Relaxed structures: P63/mmc MoS2(0001) on F-43m InP(111)B

7 cells of MoS2(0001) on 4 of InP(111)B, with [1-540] along [10-1]; the film is strained by −0.9% and −0.9% in the plane and +1.0% along its normal. The learned potential PET-MAD placed the film on the substrate, for up to three pairs of terminations. DFT then relaxed up to 6 Å on each side of the interface, with the rest of the substrate held and the rest of the film rigid, and the same atoms of each slab alone.

The interface (28 In, 28 Mo, 28 P and 56 S atoms), relaxed in r2SCAN+rVV10:
140
Lattice="8.3241 0 0 -4.162 7.2089 0 0 0 61.44" pbc="T T F"
P -2.079 6.01 6.687
In -2.077 3.839 8.255
In -3.952 7.098 8.261
In -0.203 7.091 8.262
P 6.247 1.202 8.845
In 2.088 3.614 9.146
P 2.087 1.191 9.436
P -0.014 4.817 9.435
P 4.189 4.822 9.437
In 6.242 1.203 11.625
In 2.081 1.203 11.961
In 0.002 4.806 11.961
In 4.161 4.806 11.962
P 0 2.403 12.721
P 4.162 2.403 12.721
P -2.081 6.007 12.721
P 2.081 6.007 12.721
In 0 2.403 15.27
In 4.162 2.403 15.27
In -2.081 6.007 15.27
In 2.081 6.007 15.27
P 0 0 16.12
P 4.162 0 16.12
P -2.081 3.604 16.12
P 2.081 3.604 16.12
In 0 0 18.668
In 4.162 0 18.668
In -2.081 3.604 18.668
In 2.081 3.604 18.668
P 2.081 1.202 19.518
P 6.243 1.202 19.518
P 0 4.806 19.518
P 4.162 4.806 19.518
In 2.081 1.202 22.067
In 6.243 1.202 22.067
In 0 4.806 22.067
In 4.162 4.806 22.067
P 0 2.403 22.916
P 4.162 2.403 22.916
P -2.081 6.007 22.916
P 2.081 6.007 22.916
In 0.003 2.394 25.462
In 4.164 2.412 25.476
In -2.087 6.019 25.455
In 2.101 6.027 25.461
P 0.013 0.005 26.257
P -2.044 3.632 26.325
P 2.051 3.635 26.322
P 0.004 7.178 26.322
In 0.029 0.007 28.796
In 4.148 0.494 28.822
In 2.489 3.397 28.827
In 5.821 3.393 28.829
P 6.325 1.169 29.833
P 2.01 1.197 29.91
P 4.156 4.908 29.915
S 3.081 0.219 33.071
S 6.042 1.251 33.097
S 0.687 2.283 33.067
S 3.665 3.302 33.059
S -1.685 4.34 33.059
S 1.286 5.375 33.057
S 4.261 6.415 33.062
Mo -0.497 0.913 34.641
Mo 2.475 1.937 34.628
Mo 5.446 2.97 34.633
Mo 0.097 4 34.63
Mo 3.073 5.028 34.617
Mo -2.281 6.06 34.626
Mo 0.694 7.087 34.642
S 3.067 0.222 36.198
S 6.042 1.257 36.208
S 0.695 2.287 36.198
S 3.662 3.315 36.191
S -1.686 4.346 36.192
S 1.295 5.367 36.192
S 4.26 6.397 36.192
S -0.492 0.913 39.309
S 2.481 1.943 39.309
S 5.454 2.973 39.309
S 0.103 4.003 39.309
S 3.076 5.033 39.309
S -2.276 6.063 39.309
S 0.697 7.092 39.309
Mo 3.075 0.227 40.873
Mo 6.048 1.257 40.873
Mo 0.697 2.287 40.873
Mo 3.67 3.316 40.873
Mo -1.682 4.346 40.873
Mo 1.291 5.376 40.873
Mo 4.264 6.406 40.873
S -0.492 0.914 42.436
S 2.481 1.944 42.436
S 5.454 2.973 42.436
S 0.103 4.003 42.436
S 3.076 5.033 42.436
S -2.276 6.063 42.436
S 0.697 7.093 42.436
S 3.074 0.228 45.572
S 6.047 1.257 45.572
S 0.696 2.287 45.572
S 3.669 3.317 45.572
S -1.682 4.347 45.572
S 1.291 5.377 45.572
S 4.263 6.407 45.572
Mo -0.493 0.914 47.135
Mo 2.48 1.943 47.135
Mo 5.453 2.973 47.135
Mo 0.102 4.003 47.135
Mo 3.075 5.033 47.135
Mo -2.276 6.063 47.135
Mo 0.696 7.093 47.135
S 3.075 0.227 48.699
S 6.048 1.257 48.699
S 0.697 2.286 48.699
S 3.67 3.316 48.699
S -1.682 4.346 48.699
S 1.291 5.376 48.699
S 4.264 6.406 48.699
S -0.496 0.914 51.751
S 2.477 1.944 51.751
S 5.449 2.974 51.751
S 0.098 4.003 51.751
S 3.071 5.033 51.751
S -2.28 6.063 51.751
S 0.693 7.093 51.751
Mo 3.07 0.226 53.313
Mo 6.043 1.256 53.313
Mo 0.692 2.285 53.313
Mo 3.665 3.315 53.313
Mo -1.686 4.345 53.313
Mo 1.287 5.375 53.313
Mo 4.26 6.405 53.313
S -0.496 0.913 54.876
S 2.477 1.943 54.876
S 5.45 2.973 54.876
S 0.099 4.003 54.876
S 3.072 5.033 54.876
S -2.28 6.063 54.876
S 0.693 7.093 54.876

The strained slab of P63/mmc MoS2(0001) alone (28 Mo and 56 S atoms), relaxed in r2SCAN+rVV10:
84
Lattice="8.3241 0 0 -4.162 7.2089 0 0 0 35.84" pbc="T T F"
S -1.65 4.35 7.05
S 1.323 5.38 7.05
S 3.106 0.231 7.05
S 6.079 1.261 7.05
S 0.728 2.292 7.05
S 3.7 3.321 7.05
S 4.295 6.411 7.05
Mo -0.463 0.918 8.612
Mo 2.51 1.947 8.613
Mo 5.484 2.977 8.612
Mo 0.132 4.007 8.612
Mo 3.105 5.037 8.613
Mo -2.246 6.067 8.612
Mo 0.726 7.096 8.612
S 3.104 0.233 10.175
S 6.077 1.262 10.174
S 0.726 2.293 10.175
S 3.699 3.322 10.174
S -1.651 4.352 10.174
S 1.321 5.382 10.174
S 4.295 6.413 10.174
S -0.464 0.917 13.224
S 2.509 1.947 13.224
S 5.482 2.977 13.224
S 0.131 4.007 13.224
S 3.104 5.037 13.224
S -2.248 6.066 13.224
S 0.725 7.096 13.224
Mo 3.103 0.231 14.787
Mo 6.076 1.261 14.787
Mo 0.725 2.29 14.787
Mo 3.698 3.32 14.787
Mo -1.653 4.35 14.787
Mo 1.319 5.38 14.787
Mo 4.292 6.41 14.787
S -0.464 0.918 16.351
S 2.509 1.947 16.351
S 5.482 2.977 16.351
S 0.131 4.007 16.351
S 3.104 5.037 16.351
S -2.248 6.067 16.351
S 0.725 7.097 16.351
S 3.102 0.231 19.487
S 6.075 1.261 19.487
S 0.724 2.291 19.487
S 3.697 3.321 19.487
S -1.654 4.351 19.487
S 1.319 5.381 19.487
S 4.291 6.41 19.487
Mo -0.465 0.918 21.05
Mo 2.508 1.947 21.05
Mo 5.481 2.977 21.05
Mo 0.13 4.007 21.05
Mo 3.103 5.037 21.05
Mo -2.248 6.067 21.05
Mo 0.725 7.096 21.05
S 3.103 0.231 22.613
S 6.076 1.26 22.613
S 0.725 2.29 22.613
S 3.698 3.32 22.613
S -1.653 4.35 22.613
S 1.319 5.38 22.613
S 4.292 6.41 22.613
S -0.468 0.918 25.665
S 2.505 1.948 25.665
S 5.478 2.978 25.665
S 0.126 4.007 25.665
S 3.099 5.037 25.665
S -2.252 6.067 25.665
S 0.721 7.097 25.665
Mo 3.098 0.23 27.228
Mo 6.071 1.26 27.228
Mo 0.72 2.289 27.228
Mo 3.693 3.319 27.228
Mo -1.658 4.349 27.228
Mo 1.315 5.379 27.228
Mo 4.288 6.409 27.228
S -0.468 0.917 28.79
S 2.505 1.947 28.79
S 5.478 2.977 28.79
S 0.127 4.007 28.79
S 3.1 5.037 28.79
S -2.252 6.066 28.79
S 0.721 7.096 28.79
